Relaxed structures from a DFT study of the etch step CH3F(g) → CH3 (on 1 O) + F (on 1 Al) (CH3F breaking its C-F bond) on bare α-Al2O3(0001)

They can include metastable forms and reference structures, such as a clean host or a free molecule. Learned potentials proposed many of the starting structures, and made any amorphous part.

A slab (Al56CFH3O84), relaxed in r2SCAN+rVV10 with the first 35 atoms held:
145
Lattice="12.5758 0 0 -6.2879 10.891 0 0 0 22.5" pbc="T T F"
Al 0.001 0 6
Al 8.085 1.556 6
Al 3.594 3.112 6
Al -0.897 4.668 6
Al 7.187 6.224 6
Al 2.696 7.78 6
Al -1.796 9.335 6
O 11.002 0.59 6.137
O 1.299 1.069 6.137
O 3.871 1.453 6.137
O 6.511 2.146 6.137
O 9.383 2.625 6.137
O -0.621 3.009 6.137
O 2.019 3.702 6.137
O 4.892 4.181 6.137
O 7.464 4.565 6.137
O -2.472 5.258 6.137
O 0.401 5.737 6.137
O 2.972 6.121 6.137
O 5.612 6.814 6.137
O -4.091 7.293 6.137
O -1.519 7.677 6.137
O 1.121 8.369 6.137
O 3.994 8.848 6.137
O 6.565 9.233 6.137
O -3.37 9.925 6.137
O -0.498 10.404 6.137
O 2.074 10.789 6.137
Al 5.391 1.038 7.002
Al 0.899 2.594 7.002
Al 8.984 4.149 7.002
Al 4.492 5.705 7.002
Al 0.001 7.261 7.002
Al -4.491 8.817 7.002
Al 3.594 10.373 7.002
Al 2.695 0.521 7.284
Al 10.782 2.075 7.284
Al 6.289 3.631 7.283
Al 1.796 5.185 7.284
Al -2.694 6.741 7.284
Al 5.39 8.298 7.283
Al 0.9 9.854 7.283
O 4.277 0.059 8.284
O 6.791 0.561 8.284
O 9.594 0.933 8.281
O -0.215 1.618 8.278
O 2.303 2.115 8.279
O 5.101 2.49 8.282
O 7.867 3.173 8.284
O 10.38 3.675 8.277
O 0.611 4.047 8.278
O 3.382 4.734 8.276
O 5.894 5.228 8.281
O 8.693 5.603 8.283
O -1.113 6.286 8.282
O 1.403 6.786 8.282
O 4.205 7.159 8.282
O 6.972 7.84 8.283
O -3.089 8.34 8.284
O -0.287 8.715 8.284
O 2.481 9.397 8.282
O 4.999 9.895 8.284
O -4.778 10.263 8.278
Al 0.006 0.005 9.175
Al 8.088 1.555 9.178
Al 3.589 3.117 9.173
Al -0.898 4.663 9.175
Al 7.184 6.222 9.178
Al 2.696 7.78 9.178
Al -1.796 9.332 9.18
Al 5.388 1.039 9.573
Al 0.898 2.595 9.605
Al 8.984 4.149 9.583
Al 4.49 5.705 9.581
Al 0.002 7.258 9.582
Al -4.492 8.816 9.573
Al 3.598 10.374 9.581
O 8.377 0.104 10.478
O 11.177 0.476 10.478
O 1.114 0.957 10.456
O 3.888 1.656 10.48
O 6.676 2.028 10.487
O 9.198 2.533 10.481
O -0.623 3.225 10.459
O 2.207 3.598 10.456
O 4.708 4.092 10.48
O 7.474 4.772 10.48
O -2.304 5.145 10.48
O 0.216 5.644 10.479
O 2.985 6.326 10.483
O 5.783 6.698 10.479
O 8.3 7.206 10.487
O -1.505 7.886 10.479
O 1.294 8.256 10.48
O 3.81 8.757 10.48
O 6.589 9.432 10.493
O -3.207 9.808 10.49
O -0.686 10.32 10.49
Al 2.681 0.536 11.47
Al 10.8 2.081 11.478
Al 6.282 3.632 11.479
Al 1.789 5.17 11.479
Al -2.689 6.736 11.478
Al 5.389 8.3 11.48
Al 0.904 9.852 11.479
Al 0.004 0.023 11.758
Al 8.095 1.558 11.76
Al 3.573 3.113 11.752
Al -0.887 4.654 11.756
Al 7.184 6.219 11.761
Al 2.693 7.774 11.759
Al -1.798 9.337 11.766
O 6.973 0.446 12.619
O 9.614 1.143 12.624
O -0.379 1.546 12.607
O 2.443 2.012 12.591
O 5.1 2.699 12.622
O 7.683 3.08 12.623
O -2.015 3.559 12.628
O 0.625 4.234 12.614
O 3.189 4.631 12.633
O 6.064 5.113 12.626
O 8.705 5.807 12.623
O -1.295 6.184 12.621
O 1.575 6.666 12.624
O 4.214 7.366 12.625
O 6.779 7.742 12.622
O -2.914 8.223 12.623
O -0.275 8.918 12.624
O 2.299 9.301 12.623
O 5.176 9.791 12.623
O -4.769 10.484 12.643
O -2.206 10.865 12.63
Al 5.394 1.038 12.667
Al 8.985 4.148 12.744
Al 4.488 5.704 12.732
Al 0 7.257 12.745
Al -4.495 8.813 12.657
Al 3.597 10.373 12.741
Al 0.895 2.603 13.02
H 1.999 0.633 14.707
F 1.064 2.451 14.897
C 2.008 1.46 15.412
H 2.969 1.962 15.436
H 1.625 1.215 16.396

A slab (Al56CFH3O84), relaxed in r2SCAN+rVV10 with the first 35 atoms held:
145
Lattice="12.5758 0 0 -6.2879 10.891 0 0 0 22.5" pbc="T T F"
Al 0.001 0 6
Al 8.085 1.556 6
Al 3.594 3.112 6
Al -0.897 4.668 6
Al 7.187 6.224 6
Al 2.696 7.78 6
Al -1.796 9.335 6
O 11.002 0.59 6.137
O 1.299 1.069 6.137
O 3.871 1.453 6.137
O 6.511 2.146 6.137
O 9.383 2.625 6.137
O -0.621 3.009 6.137
O 2.019 3.702 6.137
O 4.892 4.181 6.137
O 7.464 4.565 6.137
O -2.472 5.258 6.137
O 0.401 5.737 6.137
O 2.972 6.121 6.137
O 5.612 6.814 6.137
O -4.091 7.293 6.137
O -1.519 7.677 6.137
O 1.121 8.369 6.137
O 3.994 8.848 6.137
O 6.565 9.233 6.137
O -3.37 9.925 6.137
O -0.498 10.404 6.137
O 2.074 10.789 6.137
Al 5.391 1.038 7.002
Al 0.899 2.594 7.002
Al 8.984 4.149 7.002
Al 4.492 5.705 7.002
Al 0.001 7.261 7.002
Al -4.491 8.817 7.002
Al 3.594 10.373 7.002
Al 2.694 0.52 7.284
Al 10.782 2.075 7.284
Al 6.289 3.631 7.283
Al 1.796 5.185 7.284
Al -2.694 6.742 7.284
Al 5.391 8.299 7.284
Al 0.899 9.854 7.284
O 4.278 0.061 8.282
O 6.791 0.562 8.283
O 9.593 0.934 8.281
O -0.215 1.618 8.278
O 2.302 2.115 8.278
O 5.101 2.492 8.283
O 7.867 3.173 8.283
O 10.38 3.674 8.277
O 0.612 4.047 8.279
O 3.383 4.733 8.277
O 5.895 5.229 8.282
O 8.694 5.602 8.281
O -1.112 6.285 8.282
O 1.405 6.785 8.284
O 4.204 7.158 8.283
O 6.971 7.839 8.283
O -3.088 8.339 8.283
O -0.287 8.714 8.283
O 2.48 9.397 8.282
O 4.996 9.896 8.282
O -4.777 10.264 8.277
Al 0.006 0.003 9.175
Al 8.087 1.556 9.178
Al 3.588 3.116 9.171
Al -0.898 4.662 9.176
Al 7.188 6.222 9.178
Al 2.697 7.782 9.179
Al -1.797 9.335 9.178
Al 5.388 1.039 9.576
Al 0.898 2.593 9.605
Al 8.985 4.149 9.582
Al 4.492 5.706 9.575
Al 0.001 7.257 9.58
Al -4.492 8.817 9.581
Al 3.597 10.375 9.581
O 8.375 0.104 10.478
O 11.175 0.477 10.478
O 1.114 0.96 10.459
O 3.886 1.659 10.48
O 6.676 2.031 10.486
O 9.197 2.534 10.482
O -0.623 3.224 10.459
O 2.208 3.598 10.456
O 4.709 4.098 10.488
O 7.477 4.771 10.48
O -2.303 5.144 10.48
O 0.218 5.645 10.48
O 2.991 6.321 10.491
O 5.78 6.697 10.485
O 8.3 7.199 10.48
O -1.504 7.883 10.481
O 1.293 8.252 10.483
O 3.808 8.757 10.478
O 6.58 9.435 10.482
O -3.2 9.81 10.481
O -0.684 10.318 10.484
Al 2.68 0.531 11.477
Al 10.798 2.078 11.479
Al 6.287 3.631 11.481
Al 1.788 5.166 11.48
Al -2.691 6.736 11.477
Al 5.392 8.306 11.478
Al 0.901 9.855 11.477
Al 3.574 3.108 11.746
Al 0.006 0.019 11.757
Al 8.093 1.557 11.76
Al -0.885 4.652 11.758
Al 7.191 6.224 11.761
Al 2.694 7.777 11.762
Al -1.801 9.338 11.761
O 6.97 0.448 12.621
O 9.611 1.143 12.624
O -0.387 1.539 12.613
O 2.448 2.014 12.602
O 5.098 2.7 12.628
O 7.683 3.079 12.625
O -2.013 3.557 12.629
O 0.63 4.224 12.608
O 3.192 4.627 12.64
O 6.071 5.114 12.624
O 8.709 5.808 12.625
O -1.294 6.182 12.62
O 1.575 6.664 12.626
O 4.216 7.371 12.623
O 6.787 7.748 12.623
O -2.915 8.225 12.623
O -0.277 8.922 12.62
O 2.297 9.304 12.623
O 5.175 9.79 12.621
O -4.769 10.481 12.63
O -2.204 10.864 12.623
Al 5.392 1.038 12.692
Al 8.986 4.147 12.737
Al 4.492 5.707 12.672
Al -0.001 7.26 12.719
Al -4.491 8.82 12.732
Al 3.598 10.374 12.744
Al 0.89 2.587 13.017
H 3.016 3.107 14.729
F 1.04 2.595 14.906
C 2.267 3.09 15.515
H 2.025 4.08 15.886
H 2.491 2.381 16.304
